Relaxed surfaces of Mo2O5 (I-4)

Miller indices refer to the conventional cell with roughly a = 15.5 Å, c = 3.8 Å. A slab's termination, or an adsorbate's site, needn't be the most stable one. Unless it was free, the lattice is the bulk crystal's, which may come from another functional.

A (110) slab with N added as an adsorbate (Mo40NO100), relaxed in RPBE with the first 100 atoms held:
141
Lattice="7.654 0 0 0 22.3464 0 0 0 25.7533" pbc="T T F"
O 1.915 22.19 5.705
O 5.742 22.19 5.705
O 3.815 3.953 6.214
O 7.642 3.953 6.214
O 1.9 8.239 6.294
O 5.727 8.239 6.294
O 1.912 15.565 6.332
O 5.739 15.565 6.332
Mo 3.817 22.093 6.303
Mo 7.644 22.093 6.303
O 3.824 20.317 6.806
O 7.651 20.317 6.806
O 1.913 18.283 7.521
O 5.74 18.283 7.521
O 3.815 6.69 7.601
O 7.642 6.69 7.601
Mo 1.902 7.303 7.691
Mo 5.729 7.303 7.691
Mo 3.817 4.581 7.786
Mo 7.644 4.581 7.786
O 1.918 11.888 7.808
O 5.745 11.888 7.808
Mo 3.824 18.707 7.761
Mo 7.651 18.707 7.761
O 0.002 0.532 7.927
O 3.829 0.532 7.927
O 1.902 5.175 7.928
O 5.729 5.175 7.928
Mo 1.92 16.014 7.96
Mo 5.747 16.014 7.96
O 0.001 16.623 8.085
O 3.828 16.623 8.085
O 3.819 3.088 8.817
O 7.646 3.088 8.817
O 1.917 14.41 8.82
O 5.744 14.41 8.82
O 1.901 8.385 9.167
O 5.728 8.385 9.167
Mo 1.917 12.512 9.36
Mo 5.744 12.512 9.36
O 0.001 19.466 9.366
O 3.828 19.466 9.366
Mo 0.001 1.304 9.703
Mo 3.828 1.304 9.703
O 0.003 12.74 10.044
O 3.83 12.74 10.044
O 1.92 16.929 10.118
O 5.747 16.929 10.118
O 3.824 5.518 10.162
O 7.651 5.518 10.162
O 1.913 1.559 10.258
O 5.74 1.559 10.258
O 1.915 10.781 10.309
O 5.742 10.781 10.309
O 0.003 21.918 10.475
O 3.83 21.918 10.475
Mo 1.905 9.092 10.976
Mo 5.732 9.092 10.976
Mo 3.824 20.215 11.185
Mo 7.651 20.215 11.185
O 1.917 20.154 11.34
O 5.744 20.154 11.34
O 0.018 15.278 11.415
O 3.845 15.278 11.415
O 1.926 7.137 11.54
O 5.753 7.137 11.54
O 0 9.119 11.538
O 3.827 9.119 11.538
Mo 2.868 5.587 11.627
Mo 6.695 5.587 11.627
Mo 1.003 16.76 11.627
Mo 4.83 16.76 11.627
O 0 2.054 11.715
O 3.827 2.054 11.715
O 1.926 4.036 11.714
O 5.753 4.036 11.714
O 0.018 18.241 11.838
O 3.845 18.241 11.838
O 1.917 13.366 11.913
O 5.744 13.366 11.913
Mo 3.824 13.304 12.068
Mo 7.651 13.304 12.068
Mo 1.905 2.081 12.277
Mo 5.732 2.081 12.277
O 0.003 11.601 12.779
O 3.83 11.601 12.779
O 1.915 0.392 12.945
O 5.742 0.392 12.945
O 1.913 9.614 12.995
O 5.74 9.614 12.995
O 3.824 5.655 13.091
O 7.651 5.655 13.091
O 1.92 16.59 13.135
O 5.747 16.59 13.135
O 0.003 20.78 13.209
O 3.83 20.78 13.209
Mo 0.001 9.869 13.551
Mo 3.828 9.869 13.551
Mo 1.917 21.007 13.894
Mo 5.744 21.007 13.894
O 0.007 14.032 13.914
O 3.872 14.074 13.906
O 1.906 2.786 14.086
O 5.732 2.784 14.087
O 3.829 8.089 14.423
O 1.91 19.126 14.391
O 0.005 8.109 14.458
O 5.752 19.115 14.475
O 0.025 16.902 15.179
O 3.817 16.955 15.208
O 1.91 5.991 15.325
O 5.738 5.991 15.31
O 3.74 10.657 15.264
O 7.588 10.692 15.308
Mo 5.764 17.484 15.277
Mo 1.908 17.562 15.359
O 1.917 21.635 15.444
O 5.743 21.646 15.439
Mo 3.827 6.59 15.455
Mo 7.653 6.588 15.467
Mo 0.055 14.823 15.492
Mo 3.891 14.914 15.463
Mo 1.91 3.866 15.563
Mo 5.737 3.867 15.562
O 3.823 4.479 15.647
O 7.65 4.477 15.646
O 5.813 14.99 15.702
O 1.933 15.455 15.692
O 0.362 13.328 16.638
O 3.616 13.547 16.696
Mo 4.063 11.668 16.877
O 5.765 17.826 16.928
O 1.884 18.121 16.948
O 1.909 2.927 16.956
O 5.735 2.931 16.956
O 3.835 7.187 17.029
O 7.637 7.163 17.049
Mo 7.542 11.519 16.967
O 5.824 11.806 17.59
N 3.196 11.051 18.138
O 0.616 10.636 18.206

A (110) slab with N added as an adsorbate (Mo40NO100), relaxed in RPBE with the first 100 atoms held:
141
Lattice="7.654 0 0 0 22.3464 0 0 0 25.7533" pbc="T T F"
O 1.915 22.19 5.705
O 5.742 22.19 5.705
O 3.815 3.953 6.214
O 7.642 3.953 6.214
O 1.9 8.239 6.294
O 5.727 8.239 6.294
O 1.912 15.565 6.332
O 5.739 15.565 6.332
Mo 3.817 22.093 6.303
Mo 7.644 22.093 6.303
O 3.824 20.317 6.806
O 7.651 20.317 6.806
O 1.913 18.283 7.521
O 5.74 18.283 7.521
O 3.815 6.69 7.601
O 7.642 6.69 7.601
Mo 1.902 7.303 7.691
Mo 5.729 7.303 7.691
Mo 3.817 4.581 7.786
Mo 7.644 4.581 7.786
O 1.918 11.888 7.808
O 5.745 11.888 7.808
Mo 3.824 18.707 7.761
Mo 7.651 18.707 7.761
O 0.002 0.532 7.927
O 3.829 0.532 7.927
O 1.902 5.175 7.928
O 5.729 5.175 7.928
Mo 1.92 16.014 7.96
Mo 5.747 16.014 7.96
O 0.001 16.623 8.085
O 3.828 16.623 8.085
O 3.819 3.088 8.817
O 7.646 3.088 8.817
O 1.917 14.41 8.82
O 5.744 14.41 8.82
O 1.901 8.385 9.167
O 5.728 8.385 9.167
Mo 1.917 12.512 9.36
Mo 5.744 12.512 9.36
O 0.001 19.466 9.366
O 3.828 19.466 9.366
Mo 0.001 1.304 9.703
Mo 3.828 1.304 9.703
O 0.003 12.74 10.044
O 3.83 12.74 10.044
O 1.92 16.929 10.118
O 5.747 16.929 10.118
O 3.824 5.518 10.162
O 7.651 5.518 10.162
O 1.913 1.559 10.258
O 5.74 1.559 10.258
O 1.915 10.781 10.309
O 5.742 10.781 10.309
O 0.003 21.918 10.475
O 3.83 21.918 10.475
Mo 1.905 9.092 10.976
Mo 5.732 9.092 10.976
Mo 3.824 20.215 11.185
Mo 7.651 20.215 11.185
O 1.917 20.154 11.34
O 5.744 20.154 11.34
O 0.018 15.278 11.415
O 3.845 15.278 11.415
O 1.926 7.137 11.54
O 5.753 7.137 11.54
O 0 9.119 11.538
O 3.827 9.119 11.538
Mo 2.868 5.587 11.627
Mo 6.695 5.587 11.627
Mo 1.003 16.76 11.627
Mo 4.83 16.76 11.627
O 0 2.054 11.715
O 3.827 2.054 11.715
O 1.926 4.036 11.714
O 5.753 4.036 11.714
O 0.018 18.241 11.838
O 3.845 18.241 11.838
O 1.917 13.366 11.913
O 5.744 13.366 11.913
Mo 3.824 13.304 12.068
Mo 7.651 13.304 12.068
Mo 1.905 2.081 12.277
Mo 5.732 2.081 12.277
O 0.003 11.601 12.779
O 3.83 11.601 12.779
O 1.915 0.392 12.945
O 5.742 0.392 12.945
O 1.913 9.614 12.995
O 5.74 9.614 12.995
O 3.824 5.655 13.091
O 7.651 5.655 13.091
O 1.92 16.59 13.135
O 5.747 16.59 13.135
O 0.003 20.78 13.209
O 3.83 20.78 13.209
Mo 0.001 9.869 13.551
Mo 3.828 9.869 13.551
Mo 1.917 21.007 13.894
Mo 5.744 21.007 13.894
O 3.825 14.089 13.864
O 7.653 14.039 13.958
O 1.903 2.782 14.088
O 5.729 2.782 14.088
O 7.649 8.009 14.311
O 3.821 8.079 14.43
O 1.9 19.116 14.433
O 5.759 19.117 14.43
O 7.65 10.486 15.169
O 3.829 16.95 15.158
O 1.906 5.98 15.321
O 5.731 5.98 15.32
O 3.825 10.64 15.278
O 0.002 16.884 15.26
Mo 1.922 17.528 15.332
Mo 5.745 17.529 15.331
Mo 7.647 6.583 15.409
O 1.922 21.636 15.443
O 5.745 21.636 15.443
Mo 3.82 6.583 15.455
Mo 7.649 14.833 15.533
Mo 3.822 14.872 15.452
Mo 1.904 3.858 15.568
Mo 5.732 3.858 15.568
O 7.645 4.475 15.649
O 3.818 4.47 15.655
O 1.932 15.279 15.738
O 5.715 15.285 15.737
O 3.824 13.244 16.367
O 7.65 13.481 16.783
Mo 3.824 11.494 16.909
O 1.946 18.015 16.943
O 5.71 18.019 16.941
O 1.898 2.92 16.962
O 5.735 2.92 16.962
O 3.819 7.197 17.03
O 7.645 7.264 16.956
O 2.066 11.402 17.515
O 5.582 11.401 17.517
Mo 7.651 11.781 17.722
N 7.652 12.199 19.307

A (110) slab with N added as an adsorbate (Mo40NO100), relaxed in RPBE with the first 100 atoms held:
141
Lattice="7.654 0 0 0 22.3464 0 0 0 25.7533" pbc="T T F"
O 1.915 22.19 5.705
O 5.742 22.19 5.705
O 3.815 3.953 6.214
O 7.642 3.953 6.214
O 1.9 8.239 6.294
O 5.727 8.239 6.294
O 1.912 15.565 6.332
O 5.739 15.565 6.332
Mo 3.817 22.093 6.303
Mo 7.644 22.093 6.303
O 3.824 20.317 6.806
O 7.651 20.317 6.806
O 1.913 18.283 7.521
O 5.74 18.283 7.521
O 3.815 6.69 7.601
O 7.642 6.69 7.601
Mo 1.902 7.303 7.691
Mo 5.729 7.303 7.691
Mo 3.817 4.581 7.786
Mo 7.644 4.581 7.786
O 1.918 11.888 7.808
O 5.745 11.888 7.808
Mo 3.824 18.707 7.761
Mo 7.651 18.707 7.761
O 0.002 0.532 7.927
O 3.829 0.532 7.927
O 1.902 5.175 7.928
O 5.729 5.175 7.928
Mo 1.92 16.014 7.96
Mo 5.747 16.014 7.96
O 0.001 16.623 8.085
O 3.828 16.623 8.085
O 3.819 3.088 8.817
O 7.646 3.088 8.817
O 1.917 14.41 8.82
O 5.744 14.41 8.82
O 1.901 8.385 9.167
O 5.728 8.385 9.167
Mo 1.917 12.512 9.36
Mo 5.744 12.512 9.36
O 0.001 19.466 9.366
O 3.828 19.466 9.366
Mo 0.001 1.304 9.703
Mo 3.828 1.304 9.703
O 0.003 12.74 10.044
O 3.83 12.74 10.044
O 1.92 16.929 10.118
O 5.747 16.929 10.118
O 3.824 5.518 10.162
O 7.651 5.518 10.162
O 1.913 1.559 10.258
O 5.74 1.559 10.258
O 1.915 10.781 10.309
O 5.742 10.781 10.309
O 0.003 21.918 10.475
O 3.83 21.918 10.475
Mo 1.905 9.092 10.976
Mo 5.732 9.092 10.976
Mo 3.824 20.215 11.185
Mo 7.651 20.215 11.185
O 1.917 20.154 11.34
O 5.744 20.154 11.34
O 0.018 15.278 11.415
O 3.845 15.278 11.415
O 1.926 7.137 11.54
O 5.753 7.137 11.54
O 0 9.119 11.538
O 3.827 9.119 11.538
Mo 2.868 5.587 11.627
Mo 6.695 5.587 11.627
Mo 1.003 16.76 11.627
Mo 4.83 16.76 11.627
O 0 2.054 11.715
O 3.827 2.054 11.715
O 1.926 4.036 11.714
O 5.753 4.036 11.714
O 0.018 18.241 11.838
O 3.845 18.241 11.838
O 1.917 13.366 11.913
O 5.744 13.366 11.913
Mo 3.824 13.304 12.068
Mo 7.651 13.304 12.068
Mo 1.905 2.081 12.277
Mo 5.732 2.081 12.277
O 0.003 11.601 12.779
O 3.83 11.601 12.779
O 1.915 0.392 12.945
O 5.742 0.392 12.945
O 1.913 9.614 12.995
O 5.74 9.614 12.995
O 3.824 5.655 13.091
O 7.651 5.655 13.091
O 1.92 16.59 13.135
O 5.747 16.59 13.135
O 0.003 20.78 13.209
O 3.83 20.78 13.209
Mo 0.001 9.869 13.551
Mo 3.828 9.869 13.551
Mo 1.917 21.007 13.894
Mo 5.744 21.007 13.894
O 0.042 14.07 13.901
O 3.818 14.148 13.89
O 1.901 2.782 14.087
O 5.729 2.78 14.088
O 3.827 8.055 14.415
O 7.633 8.074 14.428
O 1.901 19.126 14.403
O 5.747 19.116 14.462
O 5.815 12.333 15.003
O 0.016 16.91 15.174
O 3.794 16.965 15.231
O 1.904 5.983 15.316
O 5.729 5.98 15.323
O 0.225 10.586 15.336
N 3.747 10.614 15.312
Mo 5.749 17.491 15.287
Mo 1.885 17.57 15.373
O 1.919 21.636 15.444
O 5.742 21.643 15.441
Mo 3.819 6.58 15.453
Mo 7.646 6.58 15.455
Mo 0.049 14.825 15.492
Mo 3.876 14.937 15.459
Mo 1.902 3.855 15.568
Mo 5.729 3.854 15.569
O 3.815 4.464 15.654
O 7.642 4.469 15.653
O 5.815 15.091 15.73
O 1.92 15.439 15.746
Mo 4.674 11.886 16.197
O 0.368 13.267 16.576
O 3.666 13.427 16.684
Mo 0.068 11.462 16.949
O 5.76 17.877 16.929
O 1.898 2.913 16.959
O 5.73 2.912 16.96
O 3.816 7.189 17.025
O 7.65 7.187 17.029
O 1.855 18.133 16.961
O 5.924 11.222 17.532
O 1.201 10.934 18.098

A (110) slab with H2O added as an adsorbate (H2Mo40O101, net moment 3.4 μB), relaxed in r2SCAN with the first 72 atoms held:
143
Lattice="7.5732 0 0 0 21.9672 0 0 0 25.5641" pbc="T T F"
O 1.894 21.927 5.867
O 5.681 21.927 5.867
O 1.884 8.006 6.174
O 5.671 8.006 6.174
O 3.778 3.765 6.334
O 7.564 3.765 6.334
O 1.902 15.285 6.29
O 5.689 15.285 6.29
Mo 0.005 21.77 6.36
Mo 3.792 21.77 6.36
O 0.003 19.977 6.768
O 3.789 19.977 6.768
O 3.778 6.532 7.525
O 7.565 6.532 7.525
O 1.897 17.929 7.472
O 5.683 17.929 7.472
Mo 1.885 7.13 7.59
Mo 5.672 7.13 7.59
O 1.885 11.739 7.657
O 5.672 11.739 7.657
Mo 0.002 18.43 7.84
Mo 3.788 18.43 7.84
Mo 3.781 4.475 7.854
Mo 7.568 4.475 7.854
O 1.886 5.065 7.936
O 5.672 5.065 7.936
Mo 1.903 15.806 7.873
Mo 5.69 15.806 7.873
O 3.784 0.535 8.006
O 7.571 0.535 8.006
O 0.008 16.371 8.063
O 3.794 16.371 8.063
O 1.89 14.223 8.781
O 5.677 14.223 8.781
O 3.777 3.036 8.952
O 7.563 3.036 8.952
O 1.884 8.198 9.056
O 5.671 8.198 9.056
Mo 1.885 12.348 9.197
Mo 5.672 12.348 9.197
O 3.781 19.166 9.432
O 7.567 19.166 9.432
Mo 3.782 1.279 9.77
Mo 7.569 1.279 9.77
O 3.778 12.521 9.831
O 7.565 12.521 9.831
O 1.918 16.757 10.047
O 5.705 16.757 10.047
O 3.783 5.475 10.056
O 7.57 5.475 10.056
O 1.887 10.597 10.149
O 5.674 10.597 10.149
O 1.887 1.491 10.251
O 5.674 1.491 10.251
O 3.779 21.56 10.555
O 7.566 21.56 10.555
Mo 1.881 8.948 10.82
Mo 5.667 8.948 10.82
O 0.011 15.046 11.203
O 3.798 15.046 11.203
Mo 3.771 19.854 11.266
Mo 7.557 19.854 11.266
O 3.78 8.908 11.352
O 7.566 8.908 11.352
Mo 2.85 5.492 11.532
Mo 6.637 5.492 11.532
Mo 1.019 16.475 11.532
Mo 4.805 16.475 11.532
O 1.885 19.836 11.505
O 5.671 19.836 11.505
O 1.89 3.978 11.576
O 5.676 3.978 11.576
O 1.893 7.004 11.491
O 5.664 6.99 11.482
O 1.907 13.113 11.522
O 5.65 13.111 11.519
O 3.779 2.079 11.705
O 7.565 2.072 11.717
Mo 3.77 13.094 11.826
Mo 7.556 13.092 11.798
O 0.013 17.906 11.862
O 3.798 17.906 11.861
Mo 1.882 2.033 12.242
Mo 5.662 2.026 12.236
O 3.783 11.386 12.479
O 7.565 11.422 12.563
O 1.841 9.504 12.827
O 5.725 9.494 12.829
O 1.896 0.38 12.901
O 5.665 0.377 12.899
O 3.773 5.503 13.016
O 7.562 5.536 13.024
O 1.918 16.198 13.016
O 5.707 16.195 13.015
O 3.78 20.422 13.24
O 7.567 20.449 13.231
Mo 3.787 9.673 13.251
Mo 0.001 9.747 13.403
O 3.781 13.784 13.591
O 7.572 13.805 13.647
Mo 1.885 20.612 13.868
Mo 5.675 20.609 13.867
O 1.89 2.761 14.01
O 5.634 2.753 14.01
O 3.762 7.944 14.134
O 7.561 7.955 14.183
O 1.863 18.744 14.289
O 5.713 18.743 14.283
O 3.833 10.501 15.036
O 0.018 16.568 15.036
O 3.802 16.656 14.976
O 1.867 5.885 15.112
O 5.635 5.881 15.08
O 0.041 10.425 15.118
Mo 7.537 6.439 15.154
Mo 3.757 6.486 15.201
Mo 3.804 14.624 15.166
Mo 1.893 17.167 15.209
Mo 5.718 17.166 15.207
Mo 0.015 14.476 15.257
O 1.892 21.234 15.403
O 5.669 21.231 15.403
Mo 1.869 3.821 15.483
Mo 5.637 3.814 15.473
O 7.532 4.387 15.48
O 3.76 4.43 15.568
O 1.899 15.044 15.593
O 5.708 15.049 15.592
O 3.847 13.015 16.193
O 0.021 12.962 16.298
Mo 3.865 11.278 16.62
O 3.751 7.172 16.738
O 7.493 7.009 16.762
O 1.917 17.687 16.792
O 5.691 17.691 16.788
O 5.659 2.939 16.89
O 1.843 2.959 16.907
Mo 0.061 11.111 16.881
O 2.185 11.003 17.322
O 5.562 11.012 17.275
H 7.568 8.372 17.553
O 0.266 9.248 17.955
H 1.21 9.153 18.145

A (110) slab with NH3 added as an adsorbate (H3Mo40NO100, net moment 3.4 μB), relaxed in r2SCAN with the first 72 atoms held:
144
Lattice="7.5732 0 0 0 21.9672 0 0 0 25.5641" pbc="T T F"
O 1.894 21.927 5.867
O 5.681 21.927 5.867
O 1.884 8.006 6.174
O 5.671 8.006 6.174
O 3.778 3.765 6.334
O 7.564 3.765 6.334
O 1.902 15.285 6.29
O 5.689 15.285 6.29
Mo 0.005 21.77 6.36
Mo 3.792 21.77 6.36
O 0.003 19.977 6.768
O 3.789 19.977 6.768
O 3.778 6.532 7.525
O 7.565 6.532 7.525
O 1.897 17.929 7.472
O 5.683 17.929 7.472
Mo 1.885 7.13 7.59
Mo 5.672 7.13 7.59
O 1.885 11.739 7.657
O 5.672 11.739 7.657
Mo 0.002 18.43 7.84
Mo 3.788 18.43 7.84
Mo 3.781 4.475 7.854
Mo 7.568 4.475 7.854
O 1.886 5.065 7.936
O 5.672 5.065 7.936
Mo 1.903 15.806 7.873
Mo 5.69 15.806 7.873
O 3.784 0.535 8.006
O 7.571 0.535 8.006
O 0.008 16.371 8.063
O 3.794 16.371 8.063
O 1.89 14.223 8.781
O 5.677 14.223 8.781
O 3.777 3.036 8.952
O 7.563 3.036 8.952
O 1.884 8.198 9.056
O 5.671 8.198 9.056
Mo 1.885 12.348 9.197
Mo 5.672 12.348 9.197
O 3.781 19.166 9.432
O 7.567 19.166 9.432
Mo 3.782 1.279 9.77
Mo 7.569 1.279 9.77
O 3.778 12.521 9.831
O 7.565 12.521 9.831
O 1.918 16.757 10.047
O 5.705 16.757 10.047
O 3.783 5.475 10.056
O 7.57 5.475 10.056
O 1.887 10.597 10.149
O 5.674 10.597 10.149
O 1.887 1.491 10.251
O 5.674 1.491 10.251
O 3.779 21.56 10.555
O 7.566 21.56 10.555
Mo 1.881 8.948 10.82
Mo 5.667 8.948 10.82
O 0.011 15.046 11.203
O 3.798 15.046 11.203
Mo 3.771 19.854 11.266
Mo 7.557 19.854 11.266
O 3.78 8.908 11.352
O 7.566 8.908 11.352
Mo 2.85 5.492 11.532
Mo 6.637 5.492 11.532
Mo 1.019 16.475 11.532
Mo 4.805 16.475 11.532
O 1.885 19.836 11.505
O 5.671 19.836 11.505
O 1.89 3.978 11.576
O 5.676 3.978 11.576
O 1.88 6.992 11.484
O 5.68 7.005 11.492
O 1.863 13.107 11.515
O 5.695 13.11 11.518
O 3.78 2.074 11.716
O 7.567 2.081 11.703
Mo 3.771 13.089 11.797
Mo 7.558 13.092 11.826
O 0.011 17.906 11.86
O 3.799 17.907 11.862
Mo 1.878 2.03 12.24
Mo 5.671 2.031 12.232
O 7.568 11.386 12.482
O 3.779 11.424 12.577
O 1.938 9.497 12.832
O 5.623 9.503 12.833
O 1.878 0.377 12.894
O 5.683 0.378 12.892
O -0.001 5.503 13.008
O 3.784 5.529 13.017
O 1.917 16.199 13.018
O 5.702 16.201 13.019
O 7.565 20.425 13.239
O 3.779 20.452 13.23
Mo 7.568 9.67 13.255
Mo 3.782 9.747 13.418
O 3.782 13.815 13.641
O 7.568 13.788 13.587
Mo 1.888 20.615 13.866
Mo 5.67 20.617 13.865
O 1.862 2.748 14.011
O 5.699 2.743 14.013
O 7.565 7.942 14.143
O 3.782 7.949 14.183
O 1.921 18.75 14.284
O 5.645 18.752 14.288
O 0.004 10.503 15.042
O 3.795 16.585 15.04
O 0.007 16.672 14.979
O 1.876 5.868 15.086
O 5.688 5.87 15.08
Mo 3.786 6.424 15.142
O 3.785 10.404 15.145
Mo 7.57 6.476 15.198
Mo 3.79 14.497 15.244
Mo 0.004 14.64 15.158
Mo 1.921 17.178 15.214
Mo 5.671 17.18 15.216
O 1.882 21.239 15.401
O 5.677 21.243 15.4
Mo 1.879 3.812 15.482
Mo 5.685 3.803 15.474
O 3.791 4.368 15.463
O 7.56 4.42 15.565
O 1.909 15.063 15.59
O 5.674 15.063 15.589
O 0.007 13.031 16.184
O 3.792 12.991 16.291
Mo 0.006 11.297 16.618
O 7.565 7.145 16.742
O 3.781 6.953 16.756
O 1.895 17.705 16.795
O 5.694 17.704 16.798
O 5.658 2.935 16.896
O 1.904 2.961 16.913
Mo 3.791 11.135 16.898
O 1.688 11.04 17.316
O 5.897 11.04 17.316
H 3.79 8.435 17.633
N 3.796 9.317 18.17
H 2.978 9.286 18.77
H 4.625 9.283 18.756
